Relaxed structures: amorphous Si56B32Zn12 oxide

A learned potential made each cell by melting and quenching, and DFT then relaxed it at 0 K.

A cell of the glass, with its volume free (B12O64Si21Zn4), relaxed in r2SCAN+rVV10:
101
Lattice="11.1598 0 0 0 11.1598 0 0 0 11.1598" pbc="T T T"
O 4.358 2.286 0.275
Si 8.263 6.342 0.348
Si 5.123 6.243 0.408
B 1.576 5.121 0.663
O 6.693 6.378 0.746
O 2.737 4.428 0.84
Si 5.58 1.375 0.879
O 9.061 1.724 1.238
O 3.264 9.248 1.323
Si 10.024 0.444 1.407
O 1.327 6.226 1.432
O 6.581 2.397 1.581
O 2.195 0.178 1.737
O 9.231 6.164 1.652
O 4.477 6.208 1.898
O 9.204 10.334 1.975
O 5.164 0.32 2.057
B 2.954 10.292 2.12
B 1.377 1.186 2.196
Si 8.015 2.355 2.325
O 0.066 0.885 2.416
O 1.829 2.462 2.385
O 10.818 4.106 2.424
O 8.253 3.931 2.591
Si 9.46 4.966 2.725
B 1.745 6.21 2.758
B 9.21 9.631 3.134
Si 1.003 3.632 3.19
O 8.433 8.51 3.227
O 5.921 9.189 3.239
O 1.874 4.995 3.383
Si 5.04 6.143 3.402
O 3.499 10.262 3.439
Si 5.136 10.581 3.398
O 1.931 7.357 3.483
O 6.557 6.69 3.58
O 8.093 1.496 3.681
O 4.955 4.62 3.855
Si 7.015 8.203 3.925
O 10.015 10.039 4.169
O 9.543 5.508 4.258
O 4.118 7.038 4.376
B 2.889 7.602 4.452
O 5.066 2.221 4.564
O 0.687 2.976 4.624
O 5.729 0.018 4.786
Si 4.591 3.681 5.087
B 5.852 1.319 5.191
B 10.506 9.303 5.229
Zn 2.348 10.491 5.204
O 2.529 1.117 5.284
Zn 8.888 1.723 5.305
O 3.051 3.669 5.502
O 7.162 8.374 5.536
O 2.722 8.491 5.484
Si 1.914 2.515 5.635
O 0.643 9.497 5.554
O 8.002 3.84 5.661
Si 9.118 5.043 5.756
O 9.766 8.419 5.931
O 6.712 1.701 6.223
O 5.469 4.048 6.4
B 1.596 8.644 6.44
Si 8.368 7.904 6.53
O 10.356 4.414 6.567
O 8.439 6.272 6.555
Si 6.864 3.292 6.739
O 9.832 1.837 6.863
O 1.079 7.45 6.917
O 1.215 2.646 7.081
Si 10.81 3.026 7.285
O 2.088 9.629 7.418
O 8.234 8.48 8.017
B 0.321 7.406 8.076
O 7.275 3.517 8.245
O 11.031 6.242 8.493
O 0.116 8.61 8.776
O 10.963 3.404 8.912
Si 1.38 9.61 8.881
Zn 7.021 5.123 9.088
O 6.519 6.898 9.187
O 1.019 11.135 9.323
Si 7.521 8.133 9.439
O 2.674 3.41 9.676
Zn 10.151 5.266 9.692
O 6.901 9.543 9.946
Si 1.065 3.262 9.96
O 2.347 8.966 10.012
B 0.435 0.582 10.384
B 5.977 10.404 10.416
O 8.502 5.054 10.525
O 4.646 10.082 10.452
O 8.58 7.684 10.637
O 0.805 1.874 10.735
O 4.878 4.835 10.71
O 6.318 0.492 10.891
Si 3.719 3.682 10.93
O 0.678 4.612 10.887
O 4.346 7.465 10.86
Si 3.645 8.917 10.93
O 10.662 11.121 11.151

A cell of the glass, with its volume free (B12O65Si21Zn5), relaxed in r2SCAN+rVV10:
103
Lattice="11.2541 0 0 0 11.2541 0 0 0 11.2541" pbc="T T T"
O 3.021 4.62 0.022
O 8.844 4.236 0.099
O 1.595 2.722 0.19
O 2.478 7.061 0.171
B 2.919 3.284 0.439
O 5.092 6.122 0.433
Si 1.07 6.416 0.641
O 4.667 0.132 0.793
O 11.199 7.567 0.759
Si 10.536 9 1.032
O 7.276 0.258 1.165
B 8.739 4.925 1.274
O 8.473 6.288 1.345
O 0.39 9.902 1.743
O 9.182 8.75 1.906
Si 5.783 0.124 1.954
O 1.276 5.605 2.038
O 2.886 3.359 2.067
O 0.092 3.32 2.514
O 8.862 4.278 2.458
Si 1.506 4.114 2.615
Si 8.725 7.345 2.582
O 5.738 1.552 2.825
O 5.7 10.078 2.827
B 0.945 10.331 2.876
Si 9.917 3.329 3.276
O 0.524 0.288 3.376
Zn 4.398 2.942 3.358
Zn 7.551 1.404 3.486
O 9.276 1.908 3.502
O 10.003 6.896 3.513
O 1.893 9.583 3.532
O 7.484 7.603 3.589
O 1.797 4.185 4.22
Zn 6.809 9.469 4.153
B 0.621 0.614 4.691
O 10.09 4.17 4.703
O 5.081 4.041 4.766
O 3.06 2.062 4.948
B 10.118 6.829 4.856
O 7.501 11.23 4.88
O 0.469 1.908 5.081
Si 2.213 9.873 5.095
Si 1.673 2.965 5.266
Zn 7.112 6.812 5.32
O 3.614 10.669 5.281
O 11.094 7.45 5.532
B 9.203 4.711 5.564
O 9.106 6.126 5.593
O 1.029 10.906 5.604
O 5.391 1.236 5.837
Si 3.827 0.918 5.859
O 6.596 8.615 5.932
O 2.211 8.518 5.951
Si 6.809 0.524 6.223
Si 5.118 4.492 6.282
O 8.369 4.054 6.377
O 5.827 5.988 6.442
O 1.453 3.629 6.696
Si 0.977 7.723 6.658
O 7.707 1.598 7.02
O 3.701 4.74 7.085
O 1.54 6.306 7.136
B 6.382 9.244 7.092
O 3.142 1.091 7.285
O 5.996 3.572 7.323
O 6.452 10.583 7.265
Si 7.55 3.148 7.445
Si 2.139 4.847 7.513
O 0.33 8.699 7.785
Zn 5.154 6.676 8.07
O 6.069 8.519 8.276
B 0.573 9.946 8.325
O 1.881 10.35 8.471
Si 2.635 0.52 8.699
O 10.788 10.754 8.738
O 8.164 3.379 8.914
O 1.693 4.603 9.03
O 1.685 1.63 9.345
O 9.114 5.82 9.251
O 10.721 3.793 9.423
O 3.943 6.397 9.366
O 8.255 7.997 9.522
O 3.944 0.328 9.613
B 8.129 6.644 9.656
Si 6.867 8.828 9.726
Si 9.203 4.267 9.774
B 0.554 4.586 9.775
O 7.088 10.346 10.002
O 6.936 6.091 10.144
Si 10.31 11.238 10.222
O 8.914 0.828 10.294
O 6.236 1.474 10.358
B 1.138 1.781 10.604
Si 7.424 0.46 10.798
Si 4.679 1.162 10.79
O 0.371 5.409 10.835
Si 3.644 6.026 10.893
O 6.032 8.145 10.924
O 0.124 0.934 10.972
B 6.03 6.771 10.972
O 10.093 9.831 10.99
O 4.012 2.517 11.245

A cell of the glass, with its volume free (B12O65Si21Zn5), relaxed in r2SCAN+rVV10:
103
Lattice="11.1333 0 0 0 11.1333 0 0 0 11.1333" pbc="T T T"
O 3.778 2.413 0.038
O 10.072 6.169 0.181
O 10.609 10.245 0.224
O 3.358 8.874 0.63
O 0.929 7.837 0.7
B 6.204 10.816 0.729
Si 4.894 8.373 0.8
Si 8.74 6.886 0.852
O 8.887 0.927 1.152
O 5.791 9.629 1.248
O 7.727 5.68 1.274
Si 10.182 0.021 1.484
Si 3.264 2.767 1.542
O 1.679 2.912 1.55
O 6.365 0.758 1.55
Si 2.104 8.485 1.565
O 0.308 0.99 1.776
B 0.422 2.369 1.793
O 7.558 3.097 1.932
O 10.512 3.162 2.024
O 3.937 4.203 1.986
Si 7.704 1.502 2.088
O 4.942 7.335 2.08
O 9.413 7.561 2.184
O 1.635 9.755 2.433
Si 7.598 4.613 2.491
O 3.763 1.701 2.673
O 2.621 7.376 2.652
O 9.707 10.148 2.667
Zn 10.607 4.801 2.79
B 3.879 6.976 2.851
O 6.204 4.777 3.297
Si 9.819 8.654 3.298
Si 4.632 4.57 3.4
O 7.907 1.072 3.649
O 8.752 4.985 3.557
B 1.107 9.669 3.711
O 0.405 5.956 3.86
O 4.104 6.054 3.906
O 0.175 8.691 3.963
Si 4.109 1.874 4.264
O 4.214 3.494 4.527
O 8.803 8.266 4.521
O 5.523 1.249 4.655
O 0.7 1.575 4.673
O 1.546 10.523 4.653
B 1.742 0.717 4.848
Zn 8.593 6.342 4.902
Si 7.073 1.101 5.03
B 0.17 2.757 5.076
O 9.942 2.834 5.129
O 2.99 1.185 5.169
O 0.901 3.864 5.407
Si 0.548 5.487 5.364
Zn 4.939 6.75 5.63
O 6.841 6.454 5.922
O 7.203 10.852 5.912
O 7.58 2.293 5.992
O 4.061 8.315 5.988
Zn 8.899 9.386 6.015
O 10.257 5.927 6.138
O 1.863 6.062 6.178
O 10.135 10.719 6.174
Si 9.044 2.792 6.477
O 8.889 4.242 7.124
B 2.516 5.347 7.134
O 3.919 5.25 7.11
B 9.679 5.393 7.427
Si 4.027 9.075 7.379
Si 10.493 0.367 7.497
O 9.805 1.835 7.546
Si 7.037 6.042 7.488
O 2.777 10.079 7.511
Si 6.844 10.451 7.481
O 0.995 0.481 7.639
O 5.321 10.027 7.626
O 6.326 4.588 7.652
O 7.879 9.219 7.713
O 8.592 6.375 7.916
Si 4.819 4.317 8.15
O 1.887 4.74 8.169
B 1.74 10.594 8.189
O 4.346 2.747 8.349
O 7.046 0.631 8.425
O 10.668 5.248 8.428
O 6.212 7.031 8.504
O 4.055 8.035 8.667
B 0.811 5.339 8.809
O 10.01 10.68 8.848
Zn 8.372 8.048 9.16
B 5.176 7.549 9.267
O 1.365 10.06 9.419
B 6.569 0.837 9.687
O 10.628 8.226 9.684
O 4.848 4.526 9.809
O 1.161 6.094 9.902
Si 10.949 9.849 9.855
Si 4.758 2.873 9.98
O 6.16 2.077 10.114
O 6.448 10.873 10.507
O 5.361 7.603 10.609
Si 0.131 7.054 10.681
O 8.112 7.941 10.988

A cell of the glass, with its volume free (B12O64Si21Zn4), relaxed in r2SCAN+rVV10:
101
Lattice="11.0725 0 0 0 11.0725 0 0 0 11.0725" pbc="T T T"
O 10.544 2.746 0.146
B 5.503 4.92 0.07
O 4.538 3.942 0.206
O 10.222 0.198 0.308
O 3.109 6.795 0.702
B 3.29 0.395 0.914
B 4.473 9.476 1.017
O 3.994 1.515 1.202
O 9.969 5.052 1.208
O 6.169 5.392 1.191
Si 4.35 3.031 1.534
O 3.583 10.322 1.641
O 5.134 8.535 1.725
Si 9.91 0.257 1.904
B 2.746 6.82 2.045
O 1.476 6.468 2.214
O 8.484 0.853 2.263
O 5.765 3.098 2.352
O 8.176 4.04 2.401
B 9.347 4.78 2.386
O 3.201 3.661 2.47
Si 6.617 4.475 2.451
O 10.069 9.802 2.47
O 0.054 1.167 2.572
B 4.779 7.951 2.914
O 3.654 7.185 3.026
O 9.839 5.245 3.574
Zn 0.308 6.375 3.62
Zn 7.939 1.677 3.801
O 6.375 5.323 3.801
O 8.159 8.488 3.804
Si 9.635 9.162 3.884
Si 0.158 1.9 4.002
Si 2.862 3.378 4.026
O 5.516 8.199 4.044
O 1.263 3.087 4.068
O 10.734 8.094 4.376
O 9.771 2.458 4.467
O 3.765 2.162 4.592
Si 6.933 8.174 4.81
O 6.466 1.796 4.872
O 3.221 4.668 4.899
B 6.992 5.481 5.02
O 2.764 9.338 4.957
B 3.724 10.11 4.98
O 9.553 10.363 5.016
O 4.714 10.905 5.007
O 0.67 0.795 5.094
Zn 9.53 4.205 5.177
O 1.548 6.359 5.183
Si 5.022 1.457 5.361
Zn 1.262 8.271 5.44
O 7.139 6.729 5.529
B 2.64 5.672 5.599
O 7.534 4.392 5.654
O 6.948 9.254 6.003
Si 10.657 11.063 5.97
O 0.436 9.868 6.691
O 3.172 5.939 6.858
O 9.986 0.956 7.04
O 4.784 1.521 6.959
O 9.385 4.896 7.038
B 7.937 4.236 7.101
O 8.132 2.854 7.333
O 7.502 0.34 7.451
Si 7.102 9.845 7.472
O 1.777 8.024 7.59
O 0.759 5.481 7.745
Si 8.64 1.436 7.808
Si 2.075 6.422 7.937
O 7.127 4.934 8.002
Si 1.199 9.473 8.081
Si 10.287 5.519 8.246
O 5.685 9.698 8.267
O 8.219 9.106 8.417
Si 4.739 1.944 8.518
O 2.305 10.574 8.477
O 10.02 7.071 8.613
O 5.435 3.37 8.667
B 6.144 4.528 8.836
O 3.164 1.945 8.961
O 0.14 9.333 9.266
O 0.593 1.29 9.367
O 9.043 1.447 9.38
O 2.547 6.364 9.448
Si 2.127 0.814 9.46
O 5.457 0.88 9.535
O 10.051 4.678 9.605
B 8.175 9.242 9.8
Si 5.744 10.369 9.754
O 5.917 5.34 9.925
Si 10.451 8.024 9.862
Si 10.355 1.407 10.328
O 7.224 10.046 10.373
O 9.101 8.58 10.566
O 4.69 9.688 10.749
O 0.459 7.276 10.805
Si 1.798 6.31 10.909
O 2.377 0.357 10.989
Si 10.726 4.329 11.042
O 1.21 4.789 11.048

A cell of the glass, with its volume free (B12O65Si21Zn5), relaxed in r2SCAN+rVV10:
103
Lattice="11.3224 0 0 0 11.3224 0 0 0 11.3224" pbc="T T T"
O 9.521 10.053 0.005
Si 1.157 2.404 0.145
O 10.449 7.531 0.205
O 3.492 5.835 0.268
Zn 5.431 1.903 0.36
B 3.913 10.385 0.486
O 1.795 3.795 0.632
O 9.612 1.17 0.837
O 5.057 11.179 0.966
O 7.368 11.172 1.013
Si 8.992 11.043 1.165
O 1.151 1.307 1.289
Si 2.992 4.669 1.265
O 10.241 5.167 1.374
O 3.249 9.609 1.403
O 4.211 3.636 1.533
B 6.227 10.704 1.57
O 6.242 2.561 1.879
B 5.368 3.462 2.334
B 10.887 4.957 2.532
O 2.535 5.42 2.596
O 9.426 10.43 2.588
O 6.21 9.871 2.656
Si 1.377 0.852 2.796
Si 2.443 9.511 2.799
O 1.195 10.561 2.82
O 11.046 3.643 2.889
O 1.949 7.999 3.047
O 2.94 1.22 3.188
O 0.104 6.011 3.239
Si 1.628 6.452 3.448
O 5.499 4.2 3.477
O 0.398 1.59 3.831
B 11.175 2.849 3.985
O 3.412 10.114 3.988
Si 9.208 9.948 4.125
O 5.419 0.476 4.178
Si 6.304 10.419 4.195
Si 3.805 0.365 4.253
O 9.061 8.347 4.299
O 7.831 10.7 4.603
Si 5.044 4.558 4.966
O 2.104 6.239 4.98
O 10.442 10.475 5.009
O 4.504 6.079 5.092
O 10.758 3.244 5.209
O 9.061 6.14 5.222
B 3.336 6.746 5.304
O 5.685 9.378 5.258
O 3.894 3.539 5.447
B 9.092 7.453 5.395
O 3.413 0.8 5.765
O 3.372 8.015 5.779
O 6.318 4.464 5.959
O 1.731 3.024 6.134
Zn 9.414 4.568 6.112
Si 4.628 8.843 6.344
O 1.418 10.566 6.328
Si 11.154 10.942 6.37
B 3.024 3.232 6.457
O 10.95 1.183 6.613
Si 0.213 2.721 6.732
O 9.147 8.039 6.671
O 8.102 3.167 6.886
B 6.846 3.649 6.897
Si 2.787 11.155 6.897
O 3.951 10.059 7.217
O 5.449 7.878 7.329
O 10.67 3.927 7.457
O 10.595 10.08 7.611
O 3.48 3.173 7.774
Si 9.32 9.119 7.827
O 8.055 10.158 7.855
O 6.128 3.226 8.028
O 2.645 0.653 8.299
O 0.874 2.344 8.375
Zn 7.812 1.91 8.463
O 6.457 0.399 8.616
B 6.939 10.448 8.564
Si 4.705 3.353 8.817
B 1.839 1.614 8.947
Si 5.847 7.931 8.874
O 7.058 6.872 9.092
O 6.218 9.474 9.241
Zn 11.093 3.947 9.265
O 9.487 8.428 9.268
Zn 4.608 0.222 9.362
O 4.574 4.812 9.457
O 4.644 7.434 9.846
O 4.772 2.176 9.937
O 8.853 1.998 10.004
O 2.067 1.769 10.283
O 0.137 5.42 10.296
O 3.63 10.485 10.534
O 8.817 5.59 10.633
Si 4.706 5.98 10.565
Si 7.502 6.507 10.631
O 10.957 2.631 10.895
Si 9.366 8.528 10.874
B 9.727 1.902 10.991
O 6.171 5.838 11.298
Si 10.323 5.916 11.269
O 7.89 7.942 11.316
